Relaxed structures from a DFT study of an O vacancy near the interface of Al2O3 on 4H-SiC(0001)

They can include metastable forms and reference structures, such as a clean host or a free molecule. Learned potentials proposed many of the starting structures, and made any amorphous part.

A reaction's end (Al50C75H5O80Si75, charge +1), relaxed in r2SCAN:
285
Lattice="11.0974 0 0 -0.4268 11.0892 0 0.2194 0.2714 24.2736" pbc="T T T"
C 8.166 0.78 0.119
C 10.313 3.06 0.218
C 7.301 3.728 0.212
C 4.268 4.42 0.174
C 6.473 6.638 0.223
C 0.429 8.189 0.206
C 5.576 9.611 0.176
C 0.047 0.073 0.292
C 5.161 1.498 0.311
C 3.418 7.492 0.27
C 8.669 8.897 0.254
C 2.577 10.457 0.288
C 2.201 2.318 0.377
C 1.279 5.216 0.375
C 9.447 5.96 0.424
Si 6.472 0.247 0.802
Si 8.593 2.502 0.791
Si 5.594 3.251 0.839
Si 4.727 6.17 0.763
Si 6.88 8.382 0.787
Si 0.445 1.822 0.883
Si 7.717 5.43 0.902
Si 1.692 6.995 0.866
Si 3.912 9.186 0.897
Si 0.861 9.879 0.886
Si 8.988 10.665 0.853
Si 3.479 1.053 0.983
Si 2.625 4.036 1.002
Si 9.902 7.68 0.985
Si 10.691 4.721 1.051
C 6.454 0.276 2.723
C 8.585 2.5 2.725
C 5.588 3.247 2.748
C 4.721 6.204 2.704
C 6.893 8.418 2.71
C 3.458 1.037 2.826
C 0.476 1.783 2.779
C 2.604 4.003 2.848
C 7.717 5.45 2.788
C 1.736 6.946 2.773
C 9.867 7.685 2.839
C 3.877 9.181 2.772
C 0.899 9.904 2.777
C 9.008 10.647 2.753
C 10.702 4.719 2.881
Si 1.741 0.537 3.418
Si 9.853 1.281 3.394
Si 6.877 2.006 3.364
Si 3.899 2.767 3.435
Si 8.98 4.213 3.432
Si 6.003 4.973 3.387
Si 3.033 5.737 3.414
Si 8.145 7.182 3.405
Si 5.172 7.925 3.356
Si 2.172 8.669 3.408
Si 10.284 9.419 3.417
Si 7.301 10.14 3.376
Si 4.329 10.888 3.411
Si 0.895 3.49 3.46
Si 0.045 6.457 3.458
C 1.744 0.533 5.31
C 9.854 1.278 5.298
C 6.866 2.005 5.277
C 3.887 2.753 5.32
C 0.895 3.486 5.336
C 8.99 4.221 5.32
C 6.005 4.971 5.289
C 3.03 5.718 5.31
C 0.041 6.449 5.335
C 8.142 7.187 5.3
C 5.162 7.925 5.27
C 2.174 8.664 5.303
C 10.282 9.416 5.307
C 7.293 10.138 5.28
C 4.311 10.883 5.301
Si 6.443 0.28 5.916
Si 3.456 1.024 5.93
Si 0.464 1.76 5.937
Si 8.562 2.498 5.928
Si 5.597 3.244 5.923
Si 2.605 3.987 5.937
Si 10.703 4.719 5.944
Si 7.712 5.463 5.925
Si 4.737 6.206 5.923
Si 1.749 6.941 5.941
Si 9.85 7.686 5.927
Si 6.862 8.417 5.92
Si 3.884 9.155 5.921
Si 0.894 9.894 5.929
Si 8.994 10.64 5.92
C 6.43 0.272 7.806
C 3.453 1.022 7.821
C 0.465 1.756 7.827
C 8.554 2.496 7.822
C 5.596 3.244 7.817
C 2.601 3.977 7.826
C 10.702 4.715 7.83
C 7.721 5.466 7.813
C 4.737 6.201 7.818
C 1.745 6.928 7.826
C 9.849 7.685 7.808
C 6.856 8.413 7.814
C 3.876 9.152 7.82
C 0.895 9.882 7.817
C 8.988 10.638 7.809
Si 8.116 0.765 8.45
Si 5.17 1.51 8.442
Si 10.264 2.982 8.437
Si 4.31 4.474 8.438
Si 9.424 5.966 8.446
Si 3.451 7.425 8.45
Si 0.459 8.154 8.448
Si 8.561 8.91 8.44
Si 2.597 10.388 8.45
Si 10.706 11.108 8.429
Si 2.177 2.252 8.451
Si 7.296 3.756 8.455
Si 1.317 5.202 8.453
Si 6.446 6.687 8.463
Si 5.582 9.642 8.469
C 5.161 1.526 10.325
C 10.245 2.972 10.326
C 4.301 4.467 10.335
C 9.441 5.982 10.325
C 3.434 7.409 10.349
C 0.466 8.138 10.348
C 8.553 8.915 10.325
C 10.709 11.091 10.316
C 8.094 0.759 10.351
C 2.174 2.253 10.384
C 7.298 3.776 10.381
C 1.315 5.182 10.357
C 6.453 6.673 10.365
C 5.562 9.617 10.376
C 2.594 10.396 10.363
Si 0.439 1.737 10.885
Si 8.523 2.482 10.895
Si 5.588 3.251 10.907
Si 10.686 4.714 10.937
Si 3.855 9.122 10.944
Si 0.888 9.856 10.944
Si 8.975 10.637 10.889
Si 3.478 1.036 10.953
Si 2.602 3.983 10.954
Si 7.779 5.511 11.043
Si 4.741 6.193 10.951
Si 1.733 6.893 10.964
Si 9.842 7.705 10.965
Si 6.853 8.397 11.003
Si 6.368 0.247 11.121
H 0.397 1.678 12.375
H 4.694 6.165 12.446
O 10.628 4.679 12.527
O 9.061 10.751 12.536
O 3.655 1.109 12.647
O 8.41 2.45 12.582
O 5.554 3.227 12.592
O 2.74 4.003 12.643
O 1.814 6.845 12.636
O 9.735 7.896 12.627
O 6.906 8.278 12.611
O 3.7 9.18 12.608
O 0.858 9.659 12.595
O 8.039 5.643 12.695
Al 4.162 10.744 13.431
H 7.52 0.28 13.594
Al 9.721 1.143 13.587
Al 3.911 2.878 13.605
Al 9.361 4.24 13.65
Al 8.129 7.458 13.57
Al 6.833 2.611 13.736
Al 1.972 8.467 13.669
Al 10.194 9.452 13.692
Al 2.546 5.457 13.916
O 10.302 2.705 14.163
O 10.545 11.191 14.347
O 7.845 0.833 14.367
O 5.179 2.007 14.627
O 7.77 3.797 14.649
O 8.699 8.966 14.62
O 2.707 10.186 14.577
O 3.921 4.412 14.74
O 2.871 7.118 14.729
O 2.097 1.804 14.795
O 0.455 8.753 14.786
Al 1.141 11.159 14.866
Al 0.718 2.885 15.05
O 1.258 4.619 14.965
O 5.174 10.427 15.042
O 9.765 5.321 15.054
O 7.62 6.861 15.237
Al 7.949 5.196 15.772
Al 6.631 11.144 15.803
Al 0.14 5.556 15.997
Al 3.836 9.631 16.038
Al 4.761 1.461 16.246
Al 8.162 8.407 16.226
Al 4.453 4.455 16.422
Al 2.848 7.2 16.489
O 10.997 2.428 16.616
Al 0.382 8.653 16.616
O 0.621 10.766 16.589
O 0.996 6.931 16.664
O 6.458 1.43 16.818
O 6.255 4.427 16.756
O 4.544 8.035 16.815
O 2.326 8.935 16.82
O 7.368 10.033 16.904
O 3.523 11.162 16.963
O 4.091 2.829 17.154
O 9.711 8.487 17.152
O 8.911 5.101 17.327
O 3.269 5.578 17.273
Al 0.264 1.009 17.599
O 0.361 4.739 17.64
Al 6.877 2.99 17.704
Al 10.067 3.599 17.749
O 7.297 7.463 17.711
Al 1.955 10.495 17.826
O 8.559 2.655 18.08
Al 5.631 7.793 18.212
O 1.902 1.144 18.361
Al 1.89 5.214 18.424
Al 8.656 6.514 18.378
O 9.678 11.231 18.528
Al 3.317 2.17 18.607
O 0.596 9.107 18.59
Al 7.132 10.318 18.703
O 5.552 9.499 18.886
Al 9.917 9.111 18.991
O 10.688 2.587 19.186
O 2.397 3.599 19.212
O 2.712 10.03 19.32
Al 9.166 1.466 19.392
O 6.173 3.48 19.353
O 9.843 7.264 19.43
O 7.391 0.831 19.519
O 4.636 1.203 19.456
O 5.359 6.478 19.517
O 8.194 9.301 19.61
O 1.699 6.474 19.688
Al 4.32 10.478 19.686
O 8.139 5.53 19.764
Al 1.794 8.453 19.821
Al 6.479 5.141 19.953
Al 1.034 2.858 20.118
Al 5.92 2.073 20.465
O 3.401 8.17 20.587
Al 9.442 6.3 20.933
O 10.21 9.725 20.927
O 1.529 1.376 21.031
Al 4.419 6.915 21.075
O 9.627 1.188 21.19
O 0.664 4.2 21.172
Al 1.503 5.83 21.435
Al 8.527 9.192 21.411
O 4.519 10.353 21.445
Al 11.162 0.277 21.486
O 1.37 9.104 21.507
O 4.416 2.567 21.59
O 3.418 5.484 21.597
O 11.028 6.856 21.743
O 8.284 7.405 21.713
O 7.209 2.346 21.784
O 6.448 5.155 21.782
O 5.734 7.896 21.855
O 9.249 4.696 22.012
Al 3.028 9.341 22.048
O 7.278 10.376 21.952
Al 2.985 1.441 22.133
Al 8.27 0.954 22.381
Al 7.658 3.964 22.523
Al 0.009 8.528 22.538
Al 5.766 9.615 22.487
Al 3.928 4.074 22.617
Al 6.885 6.795 22.573
Al 10.841 4.199 22.735
O 2.749 10.958 23.035
O 0.389 0.356 23.139
O 3.506 8.021 23.109
O 9.376 9.157 23.109
O 2.599 2.818 23.173
O 1.228 5.247 23.216
H 5.356 1.759 23.49
H 9.717 6.28 23.61

A reaction's end (Al50C75H5O80Si75, charge +1), relaxed in r2SCAN:
285
Lattice="11.0974 0 0 -0.4268 11.0892 0 0.2194 0.2714 24.2736" pbc="T T T"
C 8.166 0.785 0.119
C 10.312 3.067 0.221
C 7.3 3.732 0.212
C 4.269 4.424 0.171
C 6.473 6.641 0.22
C 0.427 8.19 0.21
C 5.575 9.615 0.173
C 0.045 0.077 0.289
C 5.162 1.502 0.308
C 3.417 7.496 0.268
C 8.668 8.9 0.251
C 2.575 10.461 0.281
C 2.2 2.322 0.374
C 1.28 5.22 0.375
C 9.448 5.963 0.424
Si 6.473 0.251 0.799
Si 8.593 2.507 0.79
Si 5.595 3.256 0.839
Si 4.729 6.174 0.761
Si 6.881 8.386 0.784
Si 8.989 10.668 0.85
Si 0.446 1.827 0.88
Si 7.718 5.434 0.9
Si 1.694 6.999 0.866
Si 3.913 9.19 0.893
Si 0.861 9.883 0.881
Si 3.48 1.058 0.977
Si 2.627 4.04 1
Si 9.902 7.683 0.986
Si 10.694 4.726 1.053
C 6.461 0.283 2.72
C 8.591 2.508 2.723
C 5.594 3.255 2.747
C 4.728 6.21 2.703
C 6.899 8.423 2.708
C 9.015 10.653 2.749
C 3.466 1.044 2.821
C 0.484 1.79 2.775
C 2.611 4.011 2.846
C 7.723 5.457 2.787
C 1.744 6.952 2.773
C 9.873 7.691 2.839
C 3.883 9.187 2.769
C 0.907 9.911 2.771
C 10.71 4.727 2.883
Si 1.749 0.544 3.411
Si 9.861 1.289 3.387
Si 6.884 2.015 3.361
Si 3.906 2.775 3.432
Si 8.989 4.222 3.429
Si 6.01 4.982 3.387
Si 3.042 5.746 3.415
Si 8.153 7.189 3.403
Si 5.179 7.931 3.354
Si 2.18 8.676 3.405
Si 10.292 9.426 3.41
Si 7.309 10.147 3.37
Si 4.337 10.894 3.405
Si 0.905 3.498 3.458
Si 0.055 6.465 3.458
C 1.757 0.541 5.301
C 9.867 1.288 5.288
C 6.878 2.018 5.274
C 3.9 2.763 5.316
C 0.912 3.498 5.335
C 9.006 4.235 5.316
C 6.017 4.983 5.291
C 3.044 5.73 5.312
C 0.059 6.461 5.335
C 8.157 7.196 5.298
C 5.175 7.931 5.27
C 2.187 8.674 5.3
C 10.297 9.424 5.297
C 7.307 10.146 5.274
C 4.324 10.891 5.294
Si 6.457 0.29 5.903
Si 3.468 1.033 5.92
Si 0.478 1.77 5.927
Si 8.579 2.512 5.918
Si 5.61 3.257 5.92
Si 2.624 4 5.939
Si 10.721 4.732 5.94
Si 7.727 5.473 5.923
Si 4.749 6.214 5.934
Si 1.767 6.954 5.946
Si 9.866 7.697 5.923
Si 6.877 8.425 5.913
Si 3.898 9.162 5.915
Si 0.907 9.903 5.922
Si 9.012 10.649 5.906
C 6.451 0.286 7.794
C 3.469 1.032 7.808
C 0.484 1.767 7.811
C 8.579 2.516 7.809
C 5.614 3.259 7.816
C 2.628 3.994 7.829
C 10.728 4.734 7.823
C 7.74 5.478 7.811
C 4.752 6.21 7.838
C 1.77 6.947 7.837
C 9.87 7.699 7.804
C 6.876 8.422 7.808
C 3.895 9.161 7.813
C 0.911 9.893 7.808
C 9.015 10.647 7.792
Si 8.154 0.781 8.405
Si 5.182 1.531 8.418
Si 2.193 2.269 8.436
Si 10.296 3.001 8.421
Si 9.447 5.98 8.441
Si 8.582 8.922 8.431
Si 5.599 9.647 8.443
Si 2.612 10.394 8.438
Si 10.73 11.123 8.424
Si 7.313 3.77 8.456
Si 4.336 4.48 8.472
Si 1.345 5.22 8.457
Si 6.465 6.696 8.465
Si 3.475 7.445 8.475
Si 0.478 8.17 8.452
C 8.145 0.783 10.299
C 5.178 1.532 10.306
C 2.197 2.27 10.345
C 10.291 2.996 10.304
C 9.469 5.998 10.318
C 8.576 8.932 10.313
C 2.605 10.401 10.338
C 10.732 11.111 10.314
C 7.324 3.787 10.378
C 4.341 4.461 10.396
C 1.354 5.205 10.361
C 6.476 6.686 10.363
C 3.472 7.449 10.393
C 0.485 8.158 10.355
C 5.591 9.638 10.355
Si 8.58 2.509 10.846
Si 6.435 0.278 10.88
Si 3.473 1.035 10.903
Si 0.475 1.757 10.889
Si 10.721 4.737 10.929
Si 9.005 10.649 10.889
Si 5.638 3.228 10.997
Si 2.623 3.982 10.97
Si 7.807 5.527 11.032
Si 4.771 6.207 10.983
Si 1.76 6.92 10.975
Si 9.86 7.723 10.967
Si 6.88 8.411 10.991
Si 3.885 9.186 10.996
Si 0.907 9.876 10.953
H 6.324 0.28 12.41
H 0.47 1.722 12.37
O 8.495 2.434 12.508
O 10.668 4.717 12.52
H 4.74 6.183 12.479
O 9.054 10.757 12.53
O 3.554 1.086 12.571
O 1.813 6.875 12.648
O 9.731 7.923 12.626
O 6.904 8.292 12.593
O 3.777 9.368 12.643
O 0.869 9.695 12.611
O 5.704 3.045 12.657
O 2.675 3.961 12.664
O 8.072 5.675 12.68
Al 9.395 4.329 13.647
Al 8.111 7.479 13.571
Al 9.538 1.135 13.677
Al 7.093 2.578 13.674
Al 1.913 8.466 13.713
Al 10.12 9.491 13.685
Al 3.99 10.911 13.666
Al 3.513 2.653 13.773
Al 2.513 5.412 13.941
O 10.238 2.732 14.148
O 10.438 11.21 14.394
O 7.84 1.071 14.468
O 4.689 1.553 14.619
O 7.794 3.883 14.603
O 8.659 8.975 14.617
O 1.985 1.811 14.683
O 2.622 10.177 14.654
O 3.821 4.271 14.781
O 2.831 7.081 14.753
O 0.405 8.799 14.799
Al 1.03 11.108 14.868
Al 0.616 2.887 15.041
O 1.204 4.603 14.982
O 9.756 5.413 15.044
O 5.164 10.328 15.079
O 7.569 6.888 15.232
Al 6.636 11.185 15.696
Al 7.924 5.233 15.753
Al 0.107 5.561 16.019
Al 3.848 9.574 16.102
Al 8.113 8.44 16.225
Al 4.693 1.374 16.34
Al 4.396 4.406 16.441
Al 2.808 7.171 16.518
O 10.967 2.421 16.621
Al 0.343 8.65 16.633
O 0.595 10.772 16.609
O 6.202 4.406 16.734
O 0.953 6.932 16.673
O 6.395 1.45 16.786
O 4.506 7.973 16.851
O 2.298 8.903 16.852
O 7.336 10.071 16.871
O 3.518 11.07 17.072
O 4.032 2.788 17.183
O 9.671 8.498 17.152
O 8.878 5.103 17.309
O 3.217 5.54 17.284
Al 0.235 1.01 17.617
Al 6.842 2.981 17.679
O 0.318 4.735 17.657
O 7.272 7.471 17.713
Al 10.026 3.594 17.754
Al 1.918 10.466 17.86
O 8.523 2.65 18.079
Al 5.609 7.774 18.232
O 1.871 1.133 18.377
Al 1.851 5.193 18.444
Al 8.636 6.522 18.368
O 9.65 11.226 18.534
O 0.563 9.104 18.594
Al 3.275 2.161 18.655
Al 7.092 10.324 18.666
O 5.517 9.491 18.874
Al 9.879 9.131 18.988
O 10.656 2.579 19.186
O 2.357 3.592 19.239
O 6.153 3.473 19.344
Al 9.13 1.459 19.392
O 9.816 7.276 19.427
O 2.656 10.032 19.377
O 7.351 0.831 19.514
O 4.605 1.195 19.474
O 5.344 6.463 19.528
O 8.154 9.317 19.6
O 1.664 6.464 19.694
Al 4.284 10.47 19.677
O 8.127 5.526 19.754
Al 1.757 8.438 19.834
Al 6.467 5.128 19.951
Al 0.99 2.854 20.136
Al 5.916 2.06 20.453
O 3.374 8.149 20.585
Al 9.423 6.302 20.924
O 10.186 9.73 20.912
O 1.509 1.378 21.037
Al 4.403 6.908 21.082
O 9.608 1.186 21.188
O 0.633 4.201 21.181
Al 1.487 5.825 21.442
Al 8.507 9.196 21.399
O 4.506 10.336 21.437
Al 11.142 0.273 21.486
O 1.346 9.085 21.523
O 4.409 2.566 21.589
O 3.401 5.477 21.6
O 11.005 6.848 21.745
O 8.267 7.409 21.704
O 7.197 2.345 21.782
O 6.436 5.151 21.782
O 5.72 7.891 21.855
O 9.228 4.702 22.014
Al 3.011 9.336 22.038
O 7.265 10.377 21.957
Al 2.975 1.443 22.13
Al 8.258 0.954 22.384
Al 7.644 3.962 22.523
Al 5.752 9.611 22.483
Al 3.926 4.071 22.615
Al 6.875 6.793 22.568
Al -0.008 8.512 22.55
Al 10.818 4.214 22.743
O 2.741 10.959 23.028
O 0.377 0.359 23.136
O 3.5 8.024 23.107
O 9.37 9.152 23.104
O 2.594 2.822 23.171
O 1.217 5.254 23.219
H 5.357 1.766 23.488
H 9.716 6.285 23.61

A reaction's end (Al50C75H5O80Si75, charge +1), relaxed in r2SCAN:
285
Lattice="11.0974 0 0 -0.4268 11.0892 0 0.2194 0.2714 24.2736" pbc="T T T"
C 8.169 0.781 0.12
C 10.317 3.062 0.218
C 7.306 3.73 0.208
C 4.273 4.421 0.169
C 6.475 6.639 0.219
C 0.432 8.189 0.209
C 5.577 9.612 0.174
C 0.05 0.074 0.29
C 5.166 1.499 0.309
C 3.419 7.494 0.269
C 8.672 8.898 0.251
C 2.579 10.459 0.285
C 2.204 2.319 0.374
C 1.283 5.217 0.371
C 9.453 5.961 0.422
Si 6.477 0.248 0.799
Si 8.598 2.504 0.787
Si 5.6 3.253 0.835
Si 4.732 6.171 0.759
Si 6.885 8.384 0.781
Si 8.993 10.666 0.849
Si 0.451 1.824 0.88
Si 7.723 5.432 0.895
Si 1.697 6.995 0.864
Si 3.916 9.188 0.894
Si 0.866 9.881 0.882
Si 3.484 1.056 0.978
Si 2.631 4.037 0.998
Si 10.698 4.722 1.048
Si 9.907 7.681 0.984
C 6.467 0.28 2.72
C 8.599 2.505 2.721
C 5.601 3.252 2.744
C 4.733 6.207 2.701
C 6.906 8.421 2.705
C 9.023 10.65 2.749
C 3.472 1.042 2.823
C 0.491 1.787 2.776
C 2.617 4.008 2.845
C 7.731 5.454 2.783
C 1.75 6.949 2.772
C 9.881 7.688 2.837
C 3.889 9.185 2.77
C 0.913 9.908 2.774
C 10.718 4.723 2.879
Si 5.186 7.929 3.349
Si 1.756 0.541 3.414
Si 9.87 1.286 3.387
Si 6.892 2.012 3.357
Si 3.913 2.772 3.429
Si 8.996 4.218 3.425
Si 6.018 4.979 3.38
Si 3.047 5.742 3.412
Si 8.16 7.186 3.398
Si 2.186 8.673 3.405
Si 10.3 9.423 3.411
Si 7.317 10.145 3.368
Si 4.343 10.892 3.405
Si 0.911 3.494 3.457
Si 0.061 6.46 3.456
C 1.767 0.538 5.307
C 9.879 1.285 5.291
C 6.891 2.015 5.269
C 3.909 2.76 5.316
C 0.919 3.492 5.336
C 9.015 4.231 5.313
C 6.027 4.98 5.284
C 3.051 5.724 5.309
C 0.065 6.454 5.334
C 8.166 7.193 5.292
C 5.184 7.931 5.264
C 2.195 8.669 5.301
C 10.307 9.42 5.3
C 7.318 10.145 5.272
C 4.333 10.889 5.295
Si 6.469 0.288 5.899
Si 3.478 1.03 5.921
Si 0.489 1.767 5.936
Si 8.591 2.509 5.915
Si 5.622 3.254 5.912
Si 2.63 3.993 5.936
Si 10.728 4.725 5.942
Si 7.737 5.471 5.916
Si 4.759 6.213 5.919
Si 1.773 6.948 5.942
Si 9.875 7.692 5.922
Si 6.888 8.423 5.905
Si 3.906 9.16 5.912
Si 0.918 9.9 5.927
Si 9.024 10.646 5.907
C 6.467 0.284 7.789
C 3.483 1.029 7.813
C 0.5 1.763 7.829
C 8.595 2.512 7.807
C 5.63 3.256 7.806
C 2.635 3.986 7.828
C 10.735 4.724 7.83
C 7.753 5.476 7.802
C 4.765 6.21 7.815
C 1.775 6.937 7.831
C 9.881 7.694 7.803
C 6.89 8.42 7.797
C 3.904 9.159 7.813
C 0.925 9.89 7.817
C 9.029 10.645 7.795
Si 8.17 0.781 8.407
Si 5.198 1.527 8.412
Si 10.304 2.992 8.441
Si 7.334 3.767 8.443
Si 4.346 4.483 8.438
Si 9.457 5.976 8.443
Si 6.477 6.694 8.449
Si 8.594 8.919 8.429
Si 5.615 9.645 8.43
Si 2.626 10.396 8.448
Si 10.743 11.118 8.436
Si 2.213 2.26 8.453
Si 1.35 5.21 8.457
Si 3.481 7.434 8.454
Si 0.488 8.163 8.451
C 8.164 0.782 10.298
C 5.207 1.537 10.303
C 10.295 2.98 10.334
C 4.351 4.473 10.341
C 9.477 5.993 10.32
C 6.486 6.688 10.342
C 8.588 8.928 10.311
C 5.609 9.636 10.335
C 10.749 11.102 10.328
C 2.23 2.258 10.383
C 7.346 3.79 10.363
C 1.357 5.191 10.364
C 3.475 7.429 10.362
C 0.495 8.148 10.354
C 2.627 10.403 10.362
Si 6.463 0.274 10.873
Si 0.495 1.747 10.917
Si 8.572 2.501 10.895
Si 5.653 3.262 10.91
Si 10.719 4.725 10.944
Si 3.906 9.153 10.944
Si 9.016 10.645 10.894
Si 3.525 1.032 10.953
Si 2.649 3.989 10.953
Si 7.811 5.53 11.03
Si 4.784 6.207 10.952
Si 1.765 6.907 10.967
Si 9.866 7.716 10.97
Si 6.891 8.407 10.982
Si 0.92 9.861 10.964
H 6.375 0.277 12.399
H 0.513 1.696 12.395
H 4.752 6.176 12.445
O 10.64 4.704 12.533
O 9.036 10.749 12.532
O 3.751 1.084 12.648
O 8.407 2.433 12.556
O 5.651 3.191 12.594
O 2.802 4.011 12.644
O 1.802 6.848 12.641
O 9.723 7.913 12.628
O 6.897 8.285 12.584
O 3.835 9.254 12.589
O 0.879 9.658 12.616
O 8.039 5.68 12.674
Al 4.075 2.996 13.583
Al 8.089 7.441 13.564
Al 3.948 10.713 13.556
Al 9.516 1.108 13.709
Al 9.387 4.233 13.665
Al 1.817 8.403 13.742
Al 10.072 9.47 13.705
Al 6.939 2.524 13.824
Al 2.52 5.433 13.942
O 10.288 2.678 14.126
O 10.41 11.156 14.407
O 7.865 1.045 14.529
O 7.783 3.852 14.624
O 8.613 8.95 14.616
O 2.596 10.09 14.61
O 5.179 2.056 14.663
O 3.943 4.46 14.743
O 2.783 7.099 14.755
O 0.346 8.749 14.813
O 1.997 1.682 14.858
Al 1.004 11.082 14.903
Al 0.676 2.821 15.05
O 1.252 4.565 14.978
O 5.066 10.502 15.045
O 9.773 5.335 15.053
O 7.58 6.847 15.235
Al 6.625 11.201 15.742
Al 7.95 5.2 15.77
Al 0.133 5.517 16.014
Al 3.791 9.618 16.092
Al 8.09 8.407 16.226
Al 4.718 1.44 16.25
Al 4.44 4.444 16.442
Al 2.799 7.187 16.518
O 10.923 2.413 16.618
O 0.534 10.71 16.632
O 0.946 6.916 16.679
Al 0.311 8.632 16.655
O 6.233 4.406 16.77
O 4.505 8.026 16.814
O 6.382 1.399 16.882
O 2.278 8.912 16.86
O 7.288 10.032 16.869
O 3.445 11.154 16.979
O 4.031 2.82 17.143
O 9.64 8.469 17.168
O 8.905 5.109 17.327
O 3.24 5.566 17.284
Al 0.198 0.998 17.603
Al 6.832 2.963 17.713
O 0.348 4.707 17.654
O 7.251 7.454 17.709
Al 10.028 3.591 17.76
Al 1.889 10.481 17.851
O 8.516 2.66 18.107
Al 5.594 7.79 18.217
O 1.838 1.134 18.364
Al 1.871 5.187 18.44
Al 8.634 6.529 18.37
O 9.61 11.221 18.532
Al 3.271 2.147 18.595
O 0.544 9.089 18.61
Al 7.083 10.328 18.673
O 5.503 9.499 18.875
Al 9.863 9.123 19.004
O 10.653 2.573 19.194
O 2.375 3.58 19.224
O 2.662 10.027 19.341
Al 9.121 1.464 19.407
O 6.136 3.474 19.362
O 9.809 7.274 19.441
O 7.343 0.829 19.54
O 4.588 1.197 19.462
O 5.329 6.474 19.519
O 8.134 9.304 19.606
O 1.674 6.459 19.691
Al 4.277 10.478 19.683
O 8.113 5.536 19.758
Al 1.751 8.441 19.832
Al 6.455 5.135 19.946
Al 1.004 2.842 20.118
Al 5.9 2.057 20.46
O 3.363 8.158 20.595
Al 9.418 6.298 20.93
O 10.172 9.733 20.909
O 1.51 1.369 21.034
Al 4.397 6.913 21.075
O 9.606 1.186 21.198
O 0.648 4.189 21.174
Al 1.49 5.818 21.435
Al 8.499 9.193 21.405
O 4.498 10.342 21.44
Al 11.142 0.271 21.488
O 1.338 9.107 21.518
O 4.409 2.556 21.597
O 3.405 5.477 21.599
O 11.011 6.848 21.743
O 8.267 7.406 21.717
O 7.193 2.344 21.787
O 6.431 5.152 21.781
O 5.715 7.891 21.852
O 9.235 4.696 22.009
Al 3.004 9.339 22.046
O 7.261 10.374 21.964
Al 2.971 1.441 22.128
Al 8.252 0.953 22.385
Al 7.645 3.962 22.517
Al -0.006 8.511 22.549
Al 5.746 9.611 22.483
Al 3.929 4.068 22.612
Al 6.868 6.791 22.567
Al 10.827 4.201 22.733
O 2.741 10.96 23.034
O 0.384 0.358 23.138
O 3.498 8.027 23.11
O 9.374 9.153 23.105
O 2.594 2.82 23.172
O 1.22 5.248 23.215
H 5.359 1.762 23.488
H 9.725 6.281 23.608
